Relaxed structures: Aea2 Si2CN4(100) on F-43m ScNiSb(110)

3 cells of Si2CN4(100) on 4 of ScNiSb(110), with [01-1] along [1-1-2]; the film is strained by +2.4% and +0.5% in the plane and −0.8% along its normal. The learned potential PET-MAD placed the film on the substrate, for up to three pairs of terminations. DFT then relaxed up to 6 Å on each side of the interface, with the rest of the substrate held and the rest of the film rigid, and the same atoms of each slab alone.

The interface (21 C, 84 N, 44 Ni, 44 Sb, 44 Sc and 42 Si atoms), relaxed in r2SCAN+rVV10:
279
Lattice="4.2891 6.0657 0 -12.8674 6.0657 0 0 0 56" pbc="T T F"
Sb -4.289 3.015 7.532
Sb 0 3.015 7.532
Sb -8.578 9.081 7.532
Sb -4.289 9.081 7.532
Sc -8.578 6.031 7.734
Sc -4.288 6.031 7.734
Sc 0.001 6.031 7.734
Sc -8.578 12.096 7.734
Ni -6.434 4.454 7.834
Ni -2.145 4.454 7.834
Ni 2.145 4.454 7.834
Ni -6.434 10.52 7.834
Ni 0 1.508 9.829
Sc -2.142 3.027 9.784
Sb -10.723 6.076 9.814
Sb -6.434 6.076 9.814
Sb -2.145 6.076 9.814
Sb 2.144 6.076 9.814
Ni -8.578 7.574 9.829
Ni -4.289 7.574 9.829
Ni 0 7.574 9.829
Sc -10.721 9.093 9.784
Sc -6.432 9.093 9.784
Sc -2.142 9.093 9.784
Sc 0.002 0.001 11.949
Sb -4.29 3.034 11.947
Sb -0.001 3.034 11.947
Ni -6.434 4.547 11.949
Ni -2.145 4.547 11.949
Ni 2.144 4.547 11.949
Sc -8.576 6.067 11.949
Sc -4.287 6.067 11.949
Sc 0.002 6.067 11.949
Sb -8.579 9.1 11.947
Sb -4.29 9.1 11.947
Ni -6.434 10.612 11.949
Ni 0 1.516 14.075
Sc -6.434 3.033 14.075
Sc -2.145 3.033 14.075
Sc 2.145 3.033 14.075
Sb -10.723 6.066 14.075
Sb -6.434 6.066 14.075
Sb -2.145 6.066 14.075
Sb 2.145 6.066 14.075
Ni -8.578 7.582 14.075
Ni -4.289 7.582 14.075
Ni 0 7.582 14.075
Sc -6.434 9.099 14.075
Sc 0 0 16.22
Sb -4.289 3.033 16.22
Sb 0 3.033 16.22
Ni -6.434 4.549 16.22
Ni -2.145 4.549 16.22
Ni 2.145 4.549 16.22
Sc -8.578 6.066 16.22
Sc -4.289 6.066 16.22
Sc 0 6.066 16.22
Sb -8.578 9.099 16.22
Sb -4.289 9.099 16.22
Ni -6.434 10.615 16.22
Ni 0 1.516 18.364
Sc -6.434 3.033 18.364
Sc -2.145 3.033 18.364
Sc 2.145 3.033 18.364
Sb -10.723 6.066 18.364
Sb -6.434 6.066 18.364
Sb -2.145 6.066 18.364
Sb 2.145 6.066 18.364
Ni -8.578 7.582 18.364
Ni -4.289 7.582 18.364
Ni 0 7.582 18.364
Sc -6.434 9.099 18.364
Sc 0 0 20.509
Sb -4.289 3.033 20.509
Sb 0 3.033 20.509
Ni -6.434 4.549 20.509
Ni -2.145 4.549 20.509
Ni 2.145 4.549 20.509
Sc -8.578 6.066 20.509
Sc -4.289 6.066 20.509
Sc 0 6.066 20.509
Sb -8.578 9.099 20.509
Sb -4.289 9.099 20.509
Ni -6.434 10.615 20.509
Ni 0 1.516 22.653
Sc -6.434 3.033 22.653
Sc -2.145 3.033 22.653
Sc 2.145 3.033 22.653
Sb -10.723 6.066 22.653
Sb -6.434 6.066 22.653
Sb -2.145 6.066 22.653
Sb 2.145 6.066 22.653
Ni -8.578 7.582 22.653
Ni -4.289 7.582 22.653
Ni 0 7.582 22.653
Sc -6.434 9.099 22.653
Sb -4.269 3.045 24.745
Ni -2.121 4.55 24.749
Sb 0.028 3.021 24.802
Ni 2.17 4.546 24.793
Ni -6.427 4.561 24.786
Sc -8.582 6.042 24.821
Sc -4.294 6.062 24.8
Sc 0.031 6.066 24.776
Sb -8.583 9.072 24.784
Sb -4.291 9.093 24.791
Ni -6.443 10.604 24.798
Sc -8.562 12.121 24.824
Sc -6.34 3.018 26.884
Sc -2.137 3.024 26.867
Sb -2.086 6.081 26.852
Ni -8.605 7.517 26.941
Ni -4.274 7.542 26.884
Ni 0.052 7.602 26.871
Sc -6.514 9.053 26.925
Ni 0.029 1.49 27.013
Sb -10.699 6.02 27.003
Sb -6.442 6.078 26.989
Sb 2.175 6.093 26.953
Sc -10.682 9.063 26.951
Sb -4.238 9.226 28.798
Ni -6.323 4.418 28.877
Ni 2.161 4.496 28.887
Ni -2.003 4.615 28.913
Sb -4.164 3.131 29.022
Sb -0.008 3.196 28.983
Ni -6.524 10.526 29.045
Sc -4.038 6.068 29.132
Sc 0.015 6.168 29.074
Sb -8.615 9.057 29.095
Sc -12.831 6.098 29.164
Sc -9.323 6.27 29.87
N -0.224 2.197 30.89
Si -1.914 5.455 30.98
N -3.283 6.498 31.005
N -6.034 10.714 31.018
Si -4.632 9.729 31.223
N -0.33 6.397 31.268
Si -11.532 7.519 31.292
N -7.765 5.023 31.371
C 0.628 7.025 31.73
C -6.687 5.429 31.833
N -2.685 1.552 32.113
Si -1.326 2.661 32.19
N -10.479 8.588 32.169
N -1.924 4.303 32.328
N -5.68 5.892 32.274
Si -4.207 6.848 32.336
C -9.398 9.121 32.267
N -4.745 8.502 32.435
N -8.307 9.623 32.417
Si -7.086 10.81 32.361
N -12.058 6.304 32.468
N -0.483 2.381 33.702
N -3.32 6.428 33.752
N -6.099 10.531 33.763
Si -2.592 4.839 33.86
Si 0.19 0.797 33.974
Si -5.443 8.957 33.969
N -3.807 3.742 34.33
C -4.772 3.028 34.378
N -1.419 8.33 34.42
N 1.376 4.355 34.46
C 2.315 5.106 34.516
N -8.572 6.431 34.509
C -7.617 7.168 34.489
N -6.625 7.851 34.47
N 3.288 5.818 34.584
Si -0.089 3.607 34.874
Si -10.049 5.692 34.917
Si -2.899 7.657 34.898
N -1.335 4.806 35.058
N -11.329 6.848 35.076
N -4.134 8.868 35.081
N 0.143 2.805 36.413
N -9.865 4.827 36.413
N -2.716 6.849 36.413
Si -1.432 5.687 36.573
Si -11.44 7.709 36.573
Si -4.292 9.731 36.573
N -7.044 4.312 36.925
N 0.105 6.334 36.925
N -9.903 8.356 36.925
C -6.177 5.142 37.083
C 0.971 7.164 37.083
C -9.037 9.186 37.083
N -2.414 1.877 37.244
N -5.274 5.921 37.244
N -8.133 9.965 37.244
Si -1.114 2.907 37.611
Si -3.974 6.951 37.611
Si -6.833 10.995 37.611
N -1.783 4.499 37.782
N -11.791 6.521 37.782
N -4.643 8.543 37.782
N -0.355 2.476 39.104
N -3.215 6.52 39.104
N -6.074 10.563 39.104
Si 0.315 0.885 39.273
Si -2.545 4.929 39.273
Si -5.404 8.973 39.273
N -3.842 3.896 39.637
N 3.307 5.918 39.637
N -6.701 7.94 39.637
C -4.745 3.117 39.799
C 2.403 5.139 39.799
C -7.605 7.161 39.799
N 1.533 4.313 39.959
N -8.475 6.335 39.959
N -1.326 8.357 39.959
Si -0.003 3.665 40.31
Si -10.011 5.687 40.31
Si -2.863 7.709 40.31
N -1.288 4.826 40.471
N -11.296 6.848 40.471
N -4.147 8.87 40.471
N 0.143 2.805 41.815
N -9.865 4.827 41.815
N -2.716 6.849 41.815
Si -1.432 5.687 41.975
Si -11.44 7.709 41.975
Si -4.292 9.731 41.975
N -7.044 4.312 42.326
N 0.105 6.334 42.326
N -9.903 8.356 42.326
C -6.177 5.142 42.484
C 0.971 7.164 42.484
C -9.037 9.186 42.484
N -2.414 1.877 42.646
N -5.274 5.921 42.646
N -8.133 9.965 42.646
Si -1.114 2.907 43.013
Si -3.974 6.951 43.013
Si -6.833 10.995 43.013
N -1.783 4.499 43.184
N -11.791 6.521 43.184
N -4.643 8.543 43.184
N -0.355 2.47 44.507
N -3.215 6.513 44.507
N -6.074 10.557 44.507
Si 0.291 0.863 44.667
Si -2.568 4.907 44.667
Si -5.427 8.951 44.667
N -3.827 3.795 45.004
N 3.321 5.817 45.004
N -6.687 7.839 45.004
C -4.786 3.114 45.269
C 2.362 5.136 45.269
C -7.646 7.158 45.269
N 1.438 4.41 45.55
N -8.57 6.432 45.55
N -1.421 8.454 45.55
Si -0.062 3.643 45.758
Si -10.07 5.665 45.758
Si -2.922 7.687 45.758
N -1.349 4.807 45.89
N -11.357 6.829 45.89
N -4.208 8.851 45.89
N -0.081 2.659 47.222
N -2.941 6.702 47.222
N -5.8 10.746 47.222
Si -1.714 5.482 47.487
Si -11.722 7.504 47.487
Si -4.573 9.526 47.487
Si -1.591 2.819 48.009
N -7.447 4.328 47.968
C -6.412 4.911 48.014
N -0.298 6.35 47.968
Si -4.45 6.863 48.009
C 0.736 6.933 48.014
N -10.306 8.372 47.968
C -9.272 8.955 48.014
Si -7.31 10.907 48.009
N -2.443 1.388 48.056
N -5.303 5.432 48.056
N -8.162 9.476 48.056
N -2.156 4.243 48.509
N -12.164 6.264 48.509
N -5.016 8.286 48.509

The strained slab of Aea2 Si2CN4(100) alone (21 C, 84 N and 42 Si atoms), relaxed in r2SCAN+rVV10:
147
Lattice="4.2891 6.0657 0 -12.8674 6.0657 0 0 0 30.72" pbc="T T F"
N 0.541 3.002 6.64
N -9.467 5.024 6.64
N -2.319 7.046 6.64
N -6.673 4.366 7.025
N 0.475 6.388 7.025
N -9.533 8.41 7.026
Si -8.295 4.029 7.116
C -5.803 5.224 7.099
Si -1.146 6.051 7.116
C 1.345 7.247 7.1
Si -11.154 8.073 7.116
C -8.663 9.268 7.1
N -2.05 1.967 7.162
N -4.909 6.011 7.162
N -7.769 10.055 7.162
Si -0.769 3.01 7.666
Si -3.628 7.053 7.666
Si -6.487 11.097 7.666
N -1.498 4.585 7.928
N -11.506 6.607 7.928
N -4.357 8.629 7.928
N -0.264 2.439 9.263
N -3.123 6.482 9.263
N -5.983 10.526 9.263
Si 0.412 0.84 9.384
Si -2.447 4.884 9.384
Si -5.306 8.928 9.384
N -3.673 3.721 9.572
N 3.476 5.742 9.572
N -6.532 7.765 9.572
C -4.654 3.074 9.859
C 2.495 5.096 9.859
C -7.514 7.118 9.859
N 1.542 4.405 10.13
N -8.466 6.427 10.13
N -1.318 8.449 10.13
Si 0.057 3.626 10.476
Si -9.951 5.648 10.476
Si -2.802 7.669 10.476
N -1.249 4.768 10.639
N -11.257 6.79 10.639
N -4.108 8.811 10.639
N 0.199 2.76 11.973
N -9.809 4.782 11.973
N -2.66 6.804 11.973
Si -1.376 5.643 12.133
Si -11.384 7.665 12.133
Si -4.236 9.686 12.133
N -6.988 4.267 12.485
N 0.161 6.289 12.485
N -9.847 8.311 12.485
C -6.121 5.098 12.643
C 1.027 7.12 12.643
C -8.981 9.142 12.643
N -2.358 1.833 12.804
N -5.218 5.877 12.804
N -8.077 9.921 12.804
Si -1.058 2.863 13.171
Si -3.918 6.907 13.171
Si -6.777 10.95 13.171
N -1.727 4.455 13.342
N -11.735 6.476 13.342
N -4.587 8.498 13.342
N -0.299 2.431 14.664
N -3.159 6.475 14.664
N -6.018 10.519 14.664
Si 0.371 0.841 14.833
Si -2.489 4.885 14.833
Si -5.348 8.928 14.833
N -3.786 3.852 15.197
N 3.363 5.873 15.197
N -6.645 7.895 15.197
C -4.689 3.073 15.359
C 2.459 5.095 15.359
C -7.549 7.116 15.359
N 1.589 4.269 15.519
N -8.418 6.29 15.519
N -1.27 8.312 15.519
Si 0.053 3.62 15.87
Si -9.955 5.642 15.87
Si -2.807 7.664 15.87
N -1.232 4.782 16.03
N -11.24 6.804 16.03
N -4.091 8.825 16.03
N 0.199 2.76 17.375
N -9.809 4.782 17.375
N -2.66 6.804 17.375
Si -1.376 5.643 17.535
Si -11.384 7.665 17.535
Si -4.236 9.686 17.535
N -6.988 4.267 17.886
N 0.161 6.289 17.886
N -9.847 8.311 17.886
C -6.121 5.098 18.044
C 1.027 7.12 18.044
C -8.981 9.142 18.044
N -2.358 1.833 18.206
N -5.218 5.877 18.206
N -8.077 9.921 18.206
Si -1.058 2.863 18.572
Si -3.918 6.907 18.572
Si -6.777 10.95 18.572
N -1.727 4.455 18.744
N -11.735 6.476 18.744
N -4.587 8.498 18.744
N -0.299 2.425 20.067
N -3.159 6.469 20.067
N -6.018 10.513 20.067
Si 0.348 0.819 20.227
Si -2.512 4.863 20.227
Si -5.371 8.907 20.227
N -3.772 3.751 20.564
N 3.377 5.773 20.564
N -6.631 7.795 20.564
C -4.73 3.07 20.828
C 2.418 5.092 20.828
C -7.59 7.114 20.828
N 1.494 4.366 21.11
N -8.514 6.388 21.11
N -1.365 8.41 21.11
Si -0.006 3.599 21.319
Si -10.014 5.62 21.319
Si -2.866 7.642 21.319
N -1.293 4.763 21.45
N -11.301 6.784 21.45
N -4.152 8.806 21.45
N -0.025 2.614 22.782
N -2.885 6.658 22.782
N -5.744 10.702 22.782
Si -1.658 5.438 23.047
Si -11.666 7.46 23.047
Si -4.517 9.482 23.047
N -7.391 4.284 23.528
N -0.242 6.306 23.528
N -10.25 8.328 23.528
N -2.387 1.344 23.616
Si -1.535 2.775 23.569
C -6.356 4.867 23.574
N -5.247 5.388 23.616
Si -4.394 6.818 23.569
C 0.792 6.889 23.574
C -9.216 8.911 23.574
N -8.106 9.431 23.616
Si -7.254 10.862 23.569
N -2.1 4.198 24.069
N -12.108 6.22 24.069
N -4.96 8.242 24.069
